Relaxed structures from a DFT study of interstitial Al in B4C (Cm)

They can include metastable forms and reference structures, such as a clean host or a free molecule. Learned potentials proposed many of the starting structures, and made any amorphous part.

A periodic cell (AlB252C63, charge -1), relaxed in r2SCAN:
316
Lattice="1.4589 0 13.2618 -10.6971 -8.391 -4.4211 10.6971 -8.391 4.4211" pbc="T T T"
B -8.306 -9.286 -3.084
B -8.318 -7.494 -3.088
B -5.391 -7.028 -2.153
B -5.377 -9.767 -2.148
B -4.501 -11.187 -1.63
B -8.865 -8.388 -1.638
B -4.506 -5.632 -1.619
B -6.297 -11.189 -1.525
B -6.324 -5.609 -1.514
C -5.252 -8.396 -1.319
Al -3.48 -3.235 -1.246
B -2.21 -11.192 -0.841
B -6.592 -8.398 -0.837
B -2.23 -5.228 -0.4
C -3.552 -11.192 -0.342
C -7.93 -8.393 -0.337
C -3.647 -5.667 -0.298
C -2.293 -1.94 -0.321
C -2.647 -13.985 -0.021
B 0.004 -11.187 0.01
B -4.389 -8.416 0.012
C -2.652 -8.402 -0.013
B 0.864 -15.356 0.514
B 0.875 -12.625 0.532
B -3.5 -12.548 0.527
B -7.878 -9.761 0.514
B -3.502 -9.841 0.528
B 0.882 -9.756 0.538
B -7.894 -7.041 0.534
B -3.527 -6.998 0.533
B 0.883 -7.038 0.524
B 0.857 -4.161 0.524
B 0.877 -1.422 0.516
B -3.678 -4.318 0.575
B -2.002 -14.888 1.336
B -1.992 -13.086 1.347
B 2.387 -12.088 1.35
B -6.37 -10.3 1.335
B -1.991 -9.305 1.349
B -2 -7.507 1.345
B 2.386 -6.494 1.34
B 2.374 -4.691 1.341
B -2.064 -3.859 1.318
B -1.909 -1.991 1.253
B -0.579 -15.884 1.424
B -0.564 -12.098 1.443
B -0.561 -10.285 1.446
B 2.4 -10.29 1.357
B -4.947 -9.325 1.441
B -6.394 -6.519 1.373
B -0.555 -6.537 1.437
B -4.961 -7.513 1.456
B -0.587 -4.748 1.459
B -0.554 -0.926 1.467
B 5.255 -12.598 2.247
B 5.322 -9.77 2.246
B 0.946 -15.363 2.265
B -3.426 -12.564 2.277
B 0.957 -12.611 2.283
B -7.802 -9.778 2.26
B -3.425 -9.83 2.277
B 0.963 -9.776 2.288
B -7.836 -7.039 2.286
B -3.438 -6.998 2.281
B 0.961 -7.032 2.276
B 5.323 -6.961 2.271
B -3.476 -4.272 2.294
B 0.937 -4.177 2.273
B 5.321 -4.217 2.271
B 0.967 -1.419 2.266
B -2.568 -2.832 2.714
B -2.557 -13.989 2.787
B 1.86 -11.195 2.814
B -2.553 -8.407 2.793
B 6.224 -8.362 2.804
B 1.823 -5.6 2.79
B 0.044 -11.193 2.917
B -4.345 -8.411 2.909
B 4.403 -8.386 2.9
B 0.032 -5.618 2.91
C 5.355 -11.177 2.98
C 1.073 -13.991 3.099
C -3.283 -11.195 3.108
C -7.654 -8.418 3.098
C 1.087 -8.4 3.109
C -3.32 -5.648 3.126
C 5.451 -5.584 3.099
C 1.075 -2.798 3.089
B -9.003 -8.351 3.534
B -0.289 -2.785 3.505
B -0.274 -13.991 3.56
B -4.632 -11.201 3.558
B -0.26 -8.398 3.574
B -4.666 -5.586 3.571
B 4.111 -5.603 3.575
B 8.473 -8.836 3.699
B 4.208 -11.265 3.842
C -1.621 -2.807 4.032
C -1.607 -13.983 4.079
C -5.971 -11.191 4.067
C 2.781 -11.209 4.127
C -1.599 -8.398 4.084
C 7.092 -8.326 4.118
C -6.004 -5.592 4.091
C 2.771 -5.605 4.079
B 1.923 -13.998 4.434
C 3.652 -14 4.421
B -2.42 -11.189 4.427
C -0.687 -11.192 4.407
B -6.778 -8.391 4.41
C -5.052 -8.391 4.395
B 1.949 -8.401 4.434
C 3.679 -8.395 4.409
B -2.434 -5.61 4.422
C -0.698 -5.606 4.395
B 6.316 -5.578 4.429
B 1.941 -2.805 4.408
C 3.677 -2.804 4.385
B 5.884 -11.271 4.578
B 7.035 -9.772 4.842
B -5.9 -9.826 4.932
B -5.925 -6.951 4.945
B -1.555 -7.038 4.949
B 7.17 -7.014 4.934
B -1.56 -4.16 4.916
B 2.824 -4.241 4.933
B -1.556 -12.627 4.95
B 2.774 -12.565 4.984
B -1.547 -9.755 4.951
B 2.811 -9.84 4.974
B 2.816 -6.96 4.951
B -0.062 -15.893 5.745
B -0.054 -0.909 5.744
B 4.253 -13.132 5.845
B -0.055 -12.094 5.778
B -0.044 -10.291 5.777
B -7.328 -9.297 5.821
B -4.406 -9.287 5.763
B 4.308 -9.268 5.806
B -7.373 -7.484 5.843
B -4.416 -7.487 5.763
B 4.321 -7.478 5.779
B -0.048 -6.496 5.766
B -3.001 -4.687 5.846
B -0.048 -4.696 5.75
B 1.379 -3.716 5.835
B 4.331 -3.701 5.756
B 1.375 -1.895 5.839
B 1.351 -14.915 5.86
B 1.343 -13.1 5.874
B -2.997 -12.095 5.856
B -2.991 -10.277 5.857
B 5.705 -10.258 5.931
B 1.37 -9.297 5.872
B 1.371 -7.482 5.862
B -2.995 -6.506 5.861
B 5.745 -6.485 5.862
B 5.754 -4.675 5.86
B 5.603 -12.152 5.984
B 7.273 -9.796 6.629
B -1.489 -12.61 6.7
B 2.843 -12.585 6.728
B -5.841 -9.812 6.685
B -1.479 -9.764 6.701
B 2.877 -9.809 6.72
B -5.859 -6.972 6.688
B -1.479 -7.016 6.699
B 2.881 -6.964 6.703
B 7.264 -7.02 6.685
B -1.483 -4.17 6.673
B 2.898 -4.227 6.678
B -0.611 -11.186 7.223
B -4.979 -8.389 7.207
B 3.751 -8.379 7.235
B -0.606 -5.588 7.207
B 3.771 -2.806 7.199
B 1.933 -14.005 7.345
B 3.713 -14.016 7.25
B -2.405 -11.186 7.329
B 6.31 -11.217 7.335
B -6.777 -8.395 7.316
B 1.959 -8.378 7.348
B 10.734 -8.39 7.316
B -2.399 -5.591 7.318
B 6.349 -5.597 7.326
B 1.982 -2.816 7.288
C -1.356 -13.99 7.516
C -5.709 -11.186 7.507
C 3 -11.194 7.54
C -1.347 -8.386 7.53
C 7.407 -8.414 7.488
C -5.739 -5.599 7.516
C 3.021 -5.588 7.522
C -1.346 -2.797 7.5
B 6.06 -8.421 7.946
B 1.663 -11.179 8.025
B -2.691 -8.395 7.995
B 1.68 -5.602 7.997
C 0.324 -11.172 8.521
C -4.03 -8.39 8.499
C 4.73 -8.392 8.501
C 0.339 -5.588 8.506
B -0.493 -13.978 8.848
C 1.231 -13.98 8.828
B -4.852 -11.185 8.837
C -3.123 -11.183 8.82
C 5.62 -11.192 8.831
C -7.507 -8.392 8.805
C 1.237 -8.367 8.844
B 8.26 -8.398 8.815
C 9.998 -8.396 8.801
B -4.869 -5.602 8.83
C -3.128 -5.594 8.809
B 3.903 -5.598 8.837
C 5.631 -5.598 8.815
B -0.444 -2.769 8.791
C 1.284 -2.808 8.764
B 3.879 -11.186 8.855
B -0.489 -8.374 8.863
B 9.132 -9.837 9.333
B 9.133 -6.96 9.349
B -3.999 -4.162 9.35
B 0.47 -1.329 9.275
B 0.381 -15.409 9.372
B -3.987 -12.621 9.364
B 4.749 -12.624 9.376
B 0.381 -12.54 9.375
B 0.379 -9.81 9.386
B 4.762 -9.75 9.368
B -3.983 -9.75 9.366
B -3.987 -7.033 9.36
B 4.77 -7.036 9.363
B 0.373 -6.931 9.401
B 0.426 -4.234 9.362
B 4.779 -4.16 9.357
B 1.951 -3.699 10.147
B 1.987 -1.889 10.095
B 1.886 -14.884 10.191
B 1.89 -13.078 10.191
B -2.479 -12.083 10.186
B 6.266 -12.093 10.189
B -2.478 -10.282 10.192
B 6.269 -10.291 10.186
B 1.888 -9.263 10.204
B 1.874 -7.452 10.225
B -2.478 -6.498 10.19
B 6.276 -6.496 10.179
B -2.488 -4.708 10.19
B 6.281 -4.695 10.182
B -0.98 -3.656 10.228
B -0.96 -1.815 10.178
B -1.056 -14.882 10.281
B -1.06 -13.07 10.278
B 3.311 -12.088 10.287
B -5.43 -10.277 10.267
B 3.314 -10.266 10.286
B -1.061 -9.285 10.29
B 7.693 -9.305 10.257
B -1.064 -7.468 10.297
B 7.693 -7.487 10.257
B -5.441 -6.511 10.264
B 3.323 -6.497 10.276
B 3.345 -4.69 10.259
B 0.64 -1.259 10.985
B 0.447 -15.407 11.135
B 0.455 -12.556 11.122
B 4.83 -12.608 11.121
B 0.455 -9.792 11.133
B 4.837 -9.762 11.118
B 9.207 -9.814 11.09
B 4.84 -7.013 11.111
B 9.208 -6.969 11.098
B 0.528 -4.187 11.136
B 4.849 -4.17 11.108
B 0.404 -6.903 11.18
B 1.329 -13.98 11.633
B 5.711 -11.187 11.635
B 10.082 -8.389 11.607
B 5.718 -5.592 11.627
B 1.48 -2.757 11.551
B 1.319 -8.361 11.655
B 8.29 -8.388 11.728
B 3.922 -5.589 11.742
B -0.193 -2.588 11.655
B -0.47 -13.989 11.75
B 3.914 -11.183 11.756
B -0.475 -8.368 11.765
C 4.966 -8.384 11.938
C 0.593 -11.176 11.951
C 0.482 -5.521 12.025
B 3.613 -13.987 12.414
B 8.004 -11.175 12.387
B 3.623 -8.395 12.417
B 8.002 -5.594 12.419
B 3.662 -2.795 12.441
C 2.28 -13.983 12.926
C 6.674 -11.184 12.922
C 2.288 -8.398 12.93
C 11.052 -8.351 12.872
C 6.662 -5.586 12.919
C 2.318 -2.792 12.92
C 3.196 -11.187 13.247
C 7.574 -8.374 13.224
C 3.193 -5.595 13.235
B 5.837 -8.378 13.255
B 1.467 -5.596 13.26
B 6.724 -9.808 13.775
B 6.713 -6.945 13.781
B 8.25 -9.251 14.596
B 8.225 -7.468 14.604
B 5.24 -13.099 14.675
B 5.269 -9.284 14.685
B 5.27 -7.472 14.689
B 5.262 -3.703 14.689
C 11.251 -8.37 16.329
B 12.13 -8.395 17.653

A periodic cell (AlB252C63, charge -3), relaxed in r2SCAN:
316
Lattice="1.4589 0 13.2618 -10.6971 -8.391 -4.4211 10.6971 -8.391 4.4211" pbc="T T T"
B -8.308 -9.284 -3.086
B -8.319 -7.492 -3.093
B -5.404 -7.028 -2.152
B -5.379 -9.769 -2.147
B -4.501 -11.19 -1.631
B -8.863 -8.386 -1.64
B -4.534 -5.65 -1.568
B -6.298 -11.193 -1.528
B -6.332 -5.611 -1.522
C -5.25 -8.407 -1.313
Al -3.472 -3.251 -1.173
B -2.209 -11.185 -0.839
B -6.589 -8.383 -0.841
B -2.436 -4.997 -0.589
C -3.55 -11.202 -0.343
C -7.927 -8.386 -0.34
C -3.706 -5.759 -0.25
C -2.288 -1.944 -0.311
C -2.644 -13.986 -0.02
B 0.006 -11.184 0.013
B -4.392 -8.444 0.027
C -2.651 -8.417 0.001
B -0.068 -5.572 -0.001
B 0.862 -15.355 0.515
B -3.497 -12.553 0.527
B 0.881 -12.621 0.535
B -3.499 -9.856 0.537
B -7.871 -9.757 0.507
B 0.88 -9.748 0.541
B -7.89 -7.034 0.535
B -3.537 -7.037 0.545
B 0.866 -7.014 0.517
B 0.841 -4.164 0.524
B 0.873 -1.422 0.514
B -3.596 -4.415 0.613
B -1.999 -14.889 1.336
B -1.988 -13.087 1.346
B -6.364 -10.306 1.33
B 2.383 -6.489 1.335
B 2.371 -4.692 1.338
B -1.918 -1.994 1.262
B -0.577 -15.884 1.426
B -0.559 -12.097 1.445
B 2.397 -12.084 1.352
B 2.401 -10.286 1.356
B -1.99 -9.314 1.357
B -2.003 -7.514 1.353
B -6.388 -6.528 1.374
B -0.569 -6.527 1.439
B -2.048 -3.88 1.398
B -0.558 -10.287 1.45
B -4.943 -9.348 1.452
B -4.963 -7.543 1.469
B -0.586 -4.73 1.49
B -0.557 -0.928 1.473
B 5.329 -9.782 2.238
B 0.948 -15.361 2.266
B -3.422 -12.567 2.278
B 0.964 -12.606 2.285
B 5.279 -12.604 2.252
B -7.789 -9.769 2.25
B -3.422 -9.845 2.286
B 0.965 -9.771 2.29
B -7.832 -7.033 2.286
B -3.436 -7.016 2.29
B 0.956 -7.024 2.271
B 5.324 -6.964 2.269
B -3.49 -4.277 2.329
B 0.948 -4.179 2.275
B 5.321 -4.219 2.268
B 0.969 -1.417 2.265
B -2.567 -2.847 2.73
B -2.552 -13.99 2.787
B 1.87 -11.188 2.817
B -2.551 -8.419 2.8
B 6.227 -8.365 2.802
B 1.831 -5.6 2.787
B 0.052 -11.19 2.917
B -4.342 -8.425 2.917
B 4.407 -8.39 2.9
B 0.042 -5.612 2.915
C 5.368 -11.184 2.961
C 1.079 -13.988 3.1
C -3.274 -11.207 3.117
C -7.647 -8.413 3.094
C 1.087 -8.393 3.108
C -3.313 -5.673 3.145
C 5.454 -5.586 3.098
C 1.075 -2.794 3.089
B -8.995 -8.361 3.539
B -0.297 -2.792 3.488
B -0.267 -13.99 3.56
B -4.625 -11.194 3.555
B -0.261 -8.387 3.567
B -4.659 -5.564 3.563
B 4.112 -5.607 3.571
B 8.477 -8.85 3.707
B 4.247 -11.202 3.909
C -1.616 -2.8 4.05
C -1.601 -13.98 4.079
C -5.965 -11.185 4.062
C 2.786 -11.191 4.122
C -1.595 -8.399 4.089
C 7.093 -8.327 4.116
C -5.998 -5.583 4.09
C 2.777 -5.603 4.08
B 1.934 -13.988 4.435
C 3.657 -13.997 4.415
B -2.412 -11.191 4.433
C -0.68 -11.189 4.411
B -6.77 -8.384 4.406
C -5.046 -8.391 4.399
B 1.945 -8.393 4.438
C 3.676 -8.392 4.417
B -2.428 -5.614 4.429
C -0.692 -5.602 4.4
B 6.317 -5.582 4.431
B 1.94 -2.801 4.407
C 3.679 -2.804 4.381
B 5.775 -11.184 4.575
B -5.898 -9.82 4.931
B 7.027 -9.77 4.854
B 7.172 -7.019 4.933
B -5.918 -6.943 4.941
B -1.559 -4.158 4.922
B 2.824 -4.238 4.932
B -1.547 -12.625 4.955
B 2.793 -12.549 4.975
B -1.542 -9.754 4.955
B 2.802 -9.833 4.98
B -1.549 -7.037 4.954
B 2.817 -6.955 4.955
B -0.058 -15.883 5.747
B -0.048 -0.899 5.747
B 4.285 -13.136 5.825
B -0.045 -12.089 5.783
B -0.042 -10.285 5.782
B -7.324 -9.287 5.814
B -4.405 -9.286 5.766
B 4.303 -9.256 5.833
B -7.366 -7.479 5.84
B -4.411 -7.486 5.764
B 4.315 -7.472 5.789
B -0.048 -6.491 5.771
B -3.001 -4.686 5.848
B -0.048 -4.692 5.757
B 1.381 -3.708 5.837
B 4.331 -3.704 5.755
B 1.383 -1.886 5.834
B 1.357 -14.906 5.861
B 1.359 -13.091 5.872
B 5.678 -12.205 5.94
B -2.99 -12.095 5.861
B -2.988 -10.277 5.859
B 1.367 -9.285 5.878
B 1.369 -7.472 5.868
B -2.99 -6.506 5.863
B 5.747 -6.486 5.867
B 5.756 -4.676 5.862
B 5.696 -10.233 5.953
B 7.269 -9.798 6.64
B -1.481 -12.606 6.704
B 2.868 -12.577 6.717
B -5.843 -9.808 6.684
B -1.478 -9.76 6.706
B 2.873 -9.798 6.726
B -5.855 -6.967 6.686
B -1.477 -7.014 6.702
B 2.873 -6.951 6.709
B 7.268 -7.021 6.686
B -1.485 -4.167 6.678
B 2.897 -4.219 6.678
B 3.726 -14.01 7.243
B -0.607 -11.181 7.226
B -4.977 -8.388 7.207
B 3.738 -8.364 7.245
B -0.61 -5.585 7.212
B 3.777 -2.801 7.192
B 1.946 -13.995 7.342
B -2.401 -11.184 7.331
B 6.313 -11.21 7.34
B -6.776 -8.391 7.313
B 10.737 -8.388 7.317
B -2.406 -5.597 7.321
B 6.354 -5.598 7.326
B 1.997 -2.794 7.283
B 1.952 -8.364 7.356
C -1.353 -13.984 7.52
C -5.714 -11.182 7.507
C 3.005 -11.189 7.541
C -1.349 -8.384 7.536
C 7.41 -8.408 7.496
C -5.742 -5.595 7.511
C 3.017 -5.575 7.527
C -1.336 -2.79 7.499
B 6.058 -8.438 7.934
B 1.669 -11.173 8.025
B -2.692 -8.38 8.008
B 1.676 -5.587 8.009
C 0.33 -11.162 8.524
C -4.034 -8.394 8.501
C 4.73 -8.385 8.503
C 0.334 -5.582 8.505
C 1.322 -2.761 8.747
C 1.239 -13.97 8.827
B -4.855 -11.184 8.836
C -3.123 -11.182 8.82
C 5.617 -11.181 8.831
C -7.51 -8.39 8.803
B 8.263 -8.392 8.819
C 10.002 -8.39 8.804
B -4.873 -5.607 8.832
C -3.144 -5.613 8.799
B 3.906 -5.59 8.836
C 5.635 -5.596 8.814
B -0.41 -2.761 8.779
B -0.487 -13.971 8.85
B 3.88 -11.176 8.858
B -0.493 -8.366 8.872
C 1.23 -8.354 8.852
B 9.137 -9.832 9.339
B 0.484 -1.318 9.266
B 0.387 -15.402 9.371
B -3.986 -12.619 9.362
B 4.748 -12.615 9.377
B 0.385 -12.532 9.377
B -3.984 -9.751 9.367
B 0.38 -9.798 9.391
B 4.761 -9.742 9.374
B -3.991 -7.032 9.36
B 4.77 -7.031 9.364
B 9.137 -6.956 9.351
B 0.361 -6.916 9.413
B -3.966 -4.18 9.355
B 0.425 -4.215 9.353
B 4.788 -4.155 9.354
B 1.961 -3.685 10.118
B 1.995 -1.866 10.073
B 1.891 -14.878 10.19
B 1.893 -13.071 10.193
B -2.478 -12.082 10.185
B 6.266 -12.086 10.19
B -2.478 -10.281 10.194
B 6.271 -10.284 10.189
B 1.885 -9.246 10.211
B 1.861 -7.43 10.236
B -2.482 -6.483 10.201
B 6.276 -6.492 10.181
B -2.457 -4.705 10.214
B 3.35 -4.675 10.25
B 6.285 -4.692 10.184
B -0.963 -3.643 10.22
B -0.95 -1.816 10.175
B -1.052 -14.878 10.28
B -1.056 -13.065 10.28
B 3.312 -12.078 10.29
B -5.43 -10.278 10.267
B 3.314 -10.254 10.291
B -1.062 -9.28 10.296
B 7.698 -9.298 10.259
B -1.077 -7.463 10.306
B 7.695 -7.481 10.259
B -5.447 -6.514 10.254
B 3.321 -6.485 10.276
B 0.648 -1.255 10.976
B 0.45 -15.405 11.137
B 4.831 -12.601 11.122
B 0.458 -12.549 11.124
B 0.454 -9.78 11.137
B 4.838 -9.756 11.123
B 9.212 -9.809 11.093
B 4.835 -7.006 11.111
B 9.211 -6.964 11.1
B 0.571 -4.172 11.092
B 4.85 -4.165 11.106
B 0.377 -6.864 11.201
B 1.478 -2.744 11.535
B 1.331 -13.975 11.632
B 5.717 -11.184 11.639
B 10.087 -8.38 11.607
B 5.714 -5.587 11.628
B -0.191 -2.587 11.624
B -0.466 -13.986 11.75
B 8.294 -8.383 11.728
B 1.309 -8.341 11.661
B 3.913 -5.581 11.742
B 3.916 -11.176 11.758
B -0.482 -8.359 11.776
C 4.959 -8.377 11.941
C 0.594 -11.168 11.954
C 0.423 -5.46 12.017
B 3.616 -13.985 12.422
B 8.023 -11.186 12.416
B 3.616 -8.383 12.426
B 8.003 -5.595 12.42
B 3.651 -2.796 12.436
C 2.28 -13.98 12.928
C 6.683 -11.19 12.923
C 2.281 -8.388 12.935
C 11.058 -8.334 12.867
C 6.663 -5.584 12.917
C 2.312 -2.789 12.918
C 3.197 -11.183 13.249
C 7.575 -8.368 13.221
C 3.171 -5.591 13.23
B 5.838 -8.377 13.255
B 6.731 -9.808 13.771
B 6.713 -6.944 13.78
B 8.259 -9.25 14.59
B 8.226 -7.466 14.602
B 5.254 -13.093 14.678
B 5.274 -9.283 14.683
B 5.268 -7.471 14.686
B 5.261 -3.705 14.685
C 11.251 -8.367 16.33
B 12.127 -8.393 17.653

A periodic cell (AlB252C63, charge -2, net moment 1 μB), relaxed in r2SCAN:
316
Lattice="1.4589 0 13.2618 -10.6971 -8.391 -4.4211 10.6971 -8.391 4.4211" pbc="T T T"
B -8.306 -9.284 -3.086
B -8.318 -7.492 -3.091
B -5.398 -7.027 -2.151
B -5.378 -9.767 -2.148
B -4.5 -11.187 -1.631
B -8.863 -8.386 -1.639
B -4.526 -5.639 -1.593
B -6.297 -11.19 -1.527
B -6.331 -5.608 -1.519
C -5.251 -8.4 -1.316
Al -3.444 -3.289 -1.202
B -2.209 -11.185 -0.839
B -6.591 -8.39 -0.837
B -2.351 -5.073 -0.525
C -3.55 -11.195 -0.342
C -7.928 -8.388 -0.338
C -3.694 -5.709 -0.266
C -2.286 -1.946 -0.319
C -2.644 -13.984 -0.021
B 0.007 -11.183 0.013
B -4.391 -8.427 0.022
C -2.653 -8.403 -0.005
B -0.035 -5.582 -0.004
B 0.864 -15.354 0.514
B 0.879 -12.622 0.534
B -3.497 -12.549 0.527
B -7.873 -9.758 0.509
B -3.5 -9.846 0.532
B 0.884 -9.75 0.541
B -7.893 -7.037 0.536
B -3.541 -7.011 0.541
B 0.873 -7.023 0.52
B 0.846 -4.16 0.523
B 0.876 -1.421 0.514
B -3.675 -4.362 0.608
B -1.999 -14.887 1.335
B -1.988 -13.085 1.347
B -6.365 -10.303 1.332
B -2.004 -7.506 1.347
B 2.384 -6.49 1.337
B 2.372 -4.69 1.338
B -1.915 -1.989 1.258
B -0.577 -15.883 1.424
B -0.559 -12.095 1.445
B 2.392 -12.085 1.35
B -0.557 -10.284 1.449
B 2.404 -10.287 1.358
B -4.944 -9.337 1.448
B -1.99 -9.306 1.354
B -6.393 -6.524 1.377
B -0.565 -6.529 1.436
B -2.066 -3.867 1.354
B -4.964 -7.529 1.466
B -0.591 -4.735 1.471
B -0.555 -0.925 1.469
B 5.268 -12.601 2.249
B 5.334 -9.777 2.245
B 0.948 -15.36 2.265
B -3.423 -12.564 2.277
B 0.963 -12.607 2.285
B -7.793 -9.773 2.254
B -3.423 -9.836 2.281
B 0.967 -9.772 2.29
B -7.836 -7.037 2.287
B -3.438 -7.005 2.287
B 0.957 -7.025 2.272
B 5.326 -6.962 2.271
B -3.487 -4.275 2.318
B 0.94 -4.176 2.272
B 5.322 -4.216 2.269
B 0.968 -1.416 2.265
B -2.569 -2.837 2.72
B -2.553 -13.988 2.786
B 1.873 -11.191 2.816
B -2.552 -8.411 2.796
B 6.23 -8.364 2.803
B 1.826 -5.597 2.787
B 0.052 -11.19 2.919
B -4.343 -8.417 2.914
B 4.409 -8.389 2.899
B 0.035 -5.612 2.91
C 5.384 -11.182 2.975
C 1.077 -13.988 3.1
C -3.276 -11.2 3.112
C -7.649 -8.417 3.097
C 1.088 -8.394 3.108
C -3.319 -5.66 3.141
C 5.454 -5.584 3.098
C 1.077 -2.793 3.089
B -8.998 -8.354 3.536
B -0.292 -2.787 3.497
B -0.27 -13.989 3.56
B -4.627 -11.194 3.555
B -0.26 -8.389 3.569
B -4.664 -5.578 3.573
B 4.113 -5.604 3.571
B 8.478 -8.846 3.7
B 4.249 -11.259 3.873
C -1.618 -2.803 4.038
C -1.603 -13.98 4.079
C -5.966 -11.186 4.063
C 2.801 -11.204 4.124
C -1.596 -8.397 4.086
C 7.096 -8.329 4.117
C -6.004 -5.587 4.093
C 2.775 -5.604 4.078
B 1.928 -13.993 4.435
C 3.654 -13.999 4.421
B -2.414 -11.189 4.429
C -0.681 -11.189 4.409
B -6.772 -8.387 4.408
C -5.048 -8.389 4.397
B 1.951 -8.397 4.433
C 3.682 -8.394 4.411
B -2.43 -5.612 4.428
C -0.695 -5.603 4.397
B 6.319 -5.579 4.429
B 1.943 -2.802 4.406
C 3.68 -2.803 4.382
B 5.867 -11.265 4.581
B 7.042 -9.776 4.846
B -5.897 -9.822 4.931
B 7.174 -7.017 4.932
B -5.921 -6.946 4.944
B -1.559 -4.158 4.918
B 2.825 -4.239 4.931
B -1.551 -12.625 4.953
B 2.783 -12.559 4.982
B -1.543 -9.752 4.952
B 2.814 -9.838 4.974
B -1.551 -7.037 4.952
B 2.819 -6.957 4.952
B -0.061 -15.887 5.744
B -0.05 -0.903 5.744
B 4.261 -13.134 5.845
B -0.05 -12.09 5.781
B -0.041 -10.288 5.779
B -7.323 -9.291 5.817
B -4.404 -9.285 5.765
B 4.31 -9.265 5.813
B -7.368 -7.481 5.842
B -4.412 -7.486 5.764
B 4.322 -7.476 5.781
B -0.046 -6.493 5.768
B -2.999 -4.685 5.848
B -0.046 -4.693 5.752
B 1.382 -3.711 5.834
B 4.333 -3.702 5.754
B 1.381 -1.889 5.835
B 1.353 -14.91 5.86
B 1.349 -13.095 5.873
B -2.993 -12.093 5.858
B -2.988 -10.275 5.857
B 5.704 -10.254 5.934
B 1.373 -9.293 5.872
B 1.373 -7.478 5.863
B -2.991 -6.505 5.864
B 5.749 -6.485 5.863
B 5.757 -4.675 5.86
B 5.621 -12.17 5.989
B 7.271 -9.796 6.633
B -1.485 -12.607 6.703
B 2.85 -12.582 6.727
B -5.84 -9.809 6.684
B -1.477 -9.761 6.703
B 2.878 -9.804 6.721
B -5.856 -6.969 6.687
B -1.476 -7.014 6.701
B 2.882 -6.959 6.704
B 7.268 -7.019 6.685
B -1.482 -4.167 6.674
B 2.9 -4.223 6.676
B -0.608 -11.182 7.225
B -4.977 -8.387 7.207
B 3.75 -8.374 7.237
B -0.604 -5.585 7.209
B 3.776 -2.803 7.194
B 1.936 -14 7.345
B 3.715 -14.014 7.251
B -2.402 -11.183 7.329
B 6.307 -11.212 7.342
B -6.775 -8.392 7.314
B 10.736 -8.387 7.316
B -2.399 -5.591 7.321
B 6.353 -5.597 7.325
B 1.992 -2.804 7.282
B 1.959 -8.372 7.35
C -1.354 -13.986 7.518
C -5.71 -11.183 7.506
C 3.002 -11.19 7.542
C -1.346 -8.384 7.533
C 7.408 -8.41 7.491
C -5.738 -5.596 7.514
C 3.023 -5.583 7.522
C -1.34 -2.791 7.496
B 6.06 -8.425 7.942
B 1.666 -11.174 8.026
B -2.69 -8.386 8.002
B 1.682 -5.595 8.001
C 0.328 -11.165 8.523
C -4.031 -8.39 8.5
C 4.731 -8.388 8.502
C 0.341 -5.583 8.503
C 1.305 -2.782 8.75
B -0.49 -13.973 8.85
C 1.234 -13.974 8.828
B -4.852 -11.183 8.836
C -3.122 -11.181 8.82
C 5.618 -11.183 8.835
C -7.508 -8.389 8.804
C 1.236 -8.36 8.847
B 8.263 -8.394 8.815
C 10.001 -8.391 8.801
B -4.869 -5.602 8.831
C -3.131 -5.599 8.809
B 3.907 -5.593 8.835
C 5.636 -5.596 8.814
B -0.425 -2.761 8.781
B 3.88 -11.179 8.858
B -0.489 -8.368 8.868
B 9.135 -9.833 9.334
B 9.135 -6.957 9.349
B 0.482 -1.321 9.265
B 0.385 -15.404 9.371
B -3.986 -12.619 9.363
B 4.748 -12.617 9.377
B 0.384 -12.534 9.377
B 0.38 -9.802 9.389
B -3.983 -9.749 9.366
B 4.761 -9.744 9.373
B -3.987 -7.031 9.361
B 4.771 -7.032 9.363
B 0.369 -6.921 9.407
B -3.985 -4.167 9.353
B 0.435 -4.22 9.351
B 4.786 -4.157 9.354
B 1.962 -3.687 10.126
B 1.995 -1.875 10.08
B 1.889 -14.88 10.191
B 1.892 -13.073 10.193
B -2.478 -12.081 10.186
B 6.267 -12.088 10.191
B -2.477 -10.28 10.193
B 6.27 -10.286 10.189
B 1.887 -9.253 10.208
B 1.869 -7.439 10.23
B -2.48 -6.492 10.199
B 6.277 -6.493 10.18
B -2.473 -4.709 10.195
B 6.285 -4.693 10.182
B -0.964 -3.645 10.212
B -0.95 -1.812 10.172
B -1.054 -14.878 10.281
B -1.058 -13.066 10.279
B 3.312 -12.082 10.29
B -5.43 -10.276 10.266
B 3.314 -10.258 10.29
B -1.061 -9.28 10.294
B 7.696 -9.3 10.257
B -1.068 -7.464 10.302
B 7.695 -7.483 10.257
B -5.444 -6.511 10.259
B 3.323 -6.489 10.275
B 3.351 -4.68 10.252
B 0.647 -1.254 10.975
B 0.449 -15.405 11.136
B 0.457 -12.55 11.124
B 4.831 -12.603 11.123
B 0.454 -9.784 11.136
B 4.838 -9.757 11.122
B 9.211 -9.81 11.089
B 4.838 -7.008 11.112
B 9.21 -6.965 11.098
B 0.56 -4.178 11.104
B 4.851 -4.166 11.106
B 0.392 -6.879 11.192
B 1.484 -2.748 11.537
B 1.33 -13.976 11.632
B 5.715 -11.184 11.638
B 10.085 -8.383 11.605
B 5.717 -5.588 11.627
B -0.186 -2.58 11.632
B 8.293 -8.384 11.727
B 1.314 -8.348 11.658
B 3.917 -5.583 11.742
B -0.467 -13.986 11.75
B 3.916 -11.178 11.758
B -0.479 -8.36 11.772
C 4.963 -8.38 11.941
C 0.594 -11.17 11.953
C 0.454 -5.484 12.016
B 3.616 -13.985 12.418
B 8.015 -11.178 12.398
B 3.62 -8.385 12.424
B 8.003 -5.594 12.42
B 3.658 -2.795 12.438
C 2.281 -13.98 12.926
C 6.681 -11.186 12.922
C 2.285 -8.391 12.933
C 11.056 -8.339 12.867
C 6.663 -5.584 12.918
C 2.316 -2.788 12.917
C 3.198 -11.183 13.249
C 7.577 -8.37 13.222
C 3.179 -5.59 13.231
B 5.84 -8.377 13.256
B 6.732 -9.808 13.775
B 6.714 -6.944 13.781
B 8.259 -9.249 14.592
B 8.227 -7.466 14.603
B 5.246 -13.095 14.676
B 5.277 -9.285 14.686
B 5.27 -7.471 14.689
B 5.262 -3.703 14.686
C 11.253 -8.367 16.327
B 12.13 -8.392 17.651
